Relaxed crystal structures

Bi2ZrO5 (Pnma), relaxed in HSE06:
{"group": "Pnma", "cell": {"a": 9.918, "b": 6.834, "c": 6.296}, "sites": [["Bi", "8d", 0.1737, -0.0005, 0.0274], ["Zr", "4c", 0.4975, 0.25, 0.9389], ["O", "4c", 0.2067, 0.25, 0.6624], ["O", "4c", 0.3148, 0.25, 0.1349], ["O", "4c", 0.4892, 0.25, 0.5919], ["O", "8d", 0.0855, 0.0308, 0.3491]]}
